Relaxed surfaces of SiSrP2 (I-42d)

Miller indices refer to the conventional cell with roughly a = 6.8 Å, c = 7.8 Å. A slab's termination, or an adsorbate's site, needn't be the most stable one. Unless it was free, the lattice is the bulk crystal's, which may come from another functional.

A (110) slab (12 P, 6 Si and 6 Sr atoms), relaxed in r2SCAN:
24
Lattice="6.2321 0 0 -1.2969 6.0956 0 0 0 28.4035" pbc="T T F"
P 1.955 5.147 7.545
Sr 4.955 5.82 8.006
P 4.591 2.537 8.559
Si 2.543 3.441 8.616
P 1.417 2.484 10.215
Sr 3.134 0.038 10.534
Si 5.491 3.015 10.568
P 4.675 5.062 10.979
P 5.203 1.959 12.536
Sr 2.387 3.025 13.035
Si 4.873 6.072 12.986
P 0.791 5.59 13.44
P 3.907 5.59 14.964
Sr 5.503 3.025 15.368
Si 1.757 6.072 15.417
P 2.087 1.959 15.868
P 1.559 5.062 17.425
Si 2.375 3.015 17.836
Sr 0.018 0.038 17.87
P 4.533 2.484 18.188
P 1.475 2.537 19.845
Si -0.573 3.441 19.788
Sr 1.839 5.82 20.398
P 5.071 5.147 20.858

A (102) slab (24 P, 12 Si and 12 Sr atoms), relaxed in r2SCAN with the first 16 atoms held:
48
Lattice="6.8499 0 0 0 15.786 0 0 0 24.5367" pbc="T T F"
P 1.712 9.391 11.103
Sr 3.425 2.923 11.418
P 1.08 4.896 11.418
Sr 3.425 6.869 11.418
Si 3.425 10.816 11.418
P 2.345 12.789 11.418
Si 3.425 14.762 11.418
P 1.712 0.4 11.732
P 5.137 14.312 12.805
P 5.77 1.923 13.119
Si 0 3.897 13.119
Sr 0 7.843 13.119
P 4.505 9.816 13.119
Sr 0 11.79 13.119
Si 0 15.736 13.119
P 5.137 5.321 13.433
P 1.191 15.319 7.675
P 0.947 11.023 7.889
P 2.23 2.808 8.013
Sr 3.122 13.028 8.218
Sr 3.255 9.092 8.323
Si 2.76 0.713 8.389
P 1.92 6.378 8.413
Si 3.239 4.661 8.539
P 5.245 4.424 9.28
Si 0.102 9.892 9.566
P 4.436 15.699 9.603
Sr 6.798 1.88 9.661
Si 0.05 5.959 9.669
P 5.815 7.906 9.767
Sr 6.775 13.65 9.79
P 5.062 11.205 9.909
P 1.638 3.507 14.628
Sr 3.35 1.062 14.747
P 2.39 6.806 14.769
Si 3.475 8.753 14.868
Sr 3.373 12.832 14.875
P 1.011 14.799 14.934
Si 3.527 4.821 14.97
P 1.82 10.288 15.257
Si 6.664 10.051 15.998
P 5.345 8.334 16.124
Si 6.185 13.999 16.148
Sr 6.68 5.62 16.213
Sr 6.547 1.684 16.318
P 5.655 11.905 16.523
P 4.372 3.689 16.648
P 4.615 15.179 16.862

A (211) slab (32 P, 16 Si and 16 Sr atoms), relaxed in r2SCAN with the first 26 atoms held:
64
Lattice="10.4132 0 0 -1.4013 12.3851 0 0 0 26.8137" pbc="T T F"
Sr 1.552 2.659 11.36
Sr 0.852 8.852 11.36
P 7.147 4.868 11.53
P 0.047 5.896 11.453
P 6.446 11.061 11.53
P -0.653 12.088 11.453
P 4.894 1.524 11.903
P 4.193 7.717 11.903
Si 5.282 3.734 12.073
Si 4.581 9.926 12.073
Si 9.012 4.808 12.787
Si 8.311 11.001 12.787
P 9.04 2.646 13.407
P 8.339 8.839 13.407
Sr 2.328 5.883 13.5
Sr 1.628 12.075 13.5
Sr 6.759 0.765 14.213
Sr 6.058 6.957 14.213
P 5.254 4.001 14.307
P 4.553 10.194 14.307
P 1.94 2.974 14.384
P 1.24 9.166 14.384
P 9.4 5.823 14.756
P 8.699 12.015 14.756
Si 0.075 1.839 14.927
Si -0.625 8.032 14.927
P 9.382 4.908 7.683
Sr 2.536 3.498 7.796
Sr 2.097 9.532 7.854
P 6.19 1.2 8.338
P 5.414 7.566 8.372
P 2.766 0.415 8.526
Sr 6.475 4.57 8.542
P 2.049 6.6 8.565
Sr 5.959 10.683 8.619
P -0.863 9.627 8.652
P -0.124 3.183 8.879
Si 0.298 5.398 9.333
Si -0.179 11.48 9.427
Si 4.705 0.537 9.832
Si 3.964 6.75 9.847
P 3.878 4.537 10.483
P 3.18 10.731 10.502
Sr 7.57 7.78 10.573
Sr 8.075 1.722 10.67
Si 3.794 2.945 15.639
Si 3.099 9.108 15.639
P 3.784 0.74 16.133
P 3.082 6.913 16.118
Sr 6.83 9.926 16.439
Sr 7.553 3.855 16.647
Si 3.981 12.016 17.04
P -0.049 2.082 17.131
Si 4.645 5.843 17.134
P -0.814 8.376 17.149
Sr 0.371 11.1 17.119
Sr 1.018 4.938 17.235
P 7.138 0.876 17.258
P 6.391 7.096 17.257
Si 9.272 0.183 17.371
P 4.21 3.798 17.699
P 3.514 9.997 17.672
Si 8.452 6.672 17.99
P 9.052 5.04 19.083

A (101) slab (24 P, 12 Si and 12 Sr atoms), relaxed in r2SCAN with the first 22 atoms held:
48
Lattice="6.8499 0 0 0 10.4132 0 0 0 30.8777" pbc="T T F"
Sr 0 4.355 12.214
Sr 3.425 9.562 12.214
P 4.505 2.49 12.859
P 1.08 7.697 12.859
Sr 0 0.625 13.504
Sr 3.425 5.832 13.504
P 1.712 3.551 14.625
P 5.137 8.757 14.625
Si 3.425 2.102 14.794
Si 0 7.309 14.794
P 2.345 0.237 15.439
P 5.77 5.444 15.439
Si 0 3.579 16.084
Si 3.425 8.785 16.084
P 5.137 2.13 16.252
P 1.712 7.337 16.252
Sr 3.425 5.056 17.374
Sr 0 10.262 17.374
P 1.08 3.191 18.018
P 4.505 8.397 18.018
Sr 3.425 1.326 18.663
Sr 0 6.532 18.663
P 0.797 1.753 7.488
Sr 0.28 4.573 8.274
Sr 3.317 0.569 8.479
P 1.982 8.248 9.448
Si 0.06 1.403 9.504
P 5.107 2.858 9.451
Si 3.328 6.671 10.09
P 5.806 10.031 10.401
P 2.339 4.802 10.507
P 5.406 6.516 10.705
Si 0.106 8.186 10.82
Si 3.449 2.894 10.966
P 1.703 1.478 11.105
P 5.128 4.203 19.773
Si 0.024 2.787 19.912
Si 3.531 7.908 20.057
P 1.981 9.578 20.173
P 5.764 0.879 20.371
P 2.381 6.063 20.477
Si 6.753 9.423 20.788
P 1.682 2.823 21.426
Si 3.485 4.278 21.373
P 5.406 7.846 21.429
Sr 6.742 5.112 22.399
Sr 3.705 1.107 22.604
P 4.222 3.928 23.389
